Relaxed surfaces of Ca6RuPd2 (P-62m)

Miller indices refer to the conventional cell with roughly a = 8.0 Å, c = 4.1 Å. A slab's termination, or an adsorbate's site, needn't be the most stable one. Unless it was free, the lattice is the bulk crystal's, which may come from another functional.

A (0001) slab (18 Ca, 6 Pd and 3 Ru atoms), relaxed in r2SCAN with the first 9 atoms held:
27
Lattice="7.858 0 0 -3.929 6.8052 0 0 0 26.0112" pbc="T T F"
Ca 1.955 0 11.906
Ca -0.977 1.693 11.906
Pd 3.929 2.268 11.906
Pd 0 4.537 11.906
Ca 2.952 5.112 11.906
Ru 0 0 14.105
Ca 4.643 0 14.105
Ca 1.607 2.784 14.105
Ca -2.322 4.021 14.105
Ca 2.217 0 7.449
Ca -1.108 1.92 7.449
Ca 2.821 4.885 7.449
Pd 3.929 2.268 8.28
Pd 0 4.537 8.28
Ru 0 0 9.45
Ca 4.785 0 9.834
Ca 1.537 2.661 9.834
Ca -2.393 4.144 9.834
Ca 2.017 0 16.29
Ca -1.009 1.747 16.29
Ca 2.92 5.058 16.29
Pd 3.929 2.268 16.608
Pd 0 4.537 16.608
Ru 0 0 18.206
Ca 4.935 0 18.588
Ca 1.462 2.531 18.588
Ca -2.467 4.274 18.588
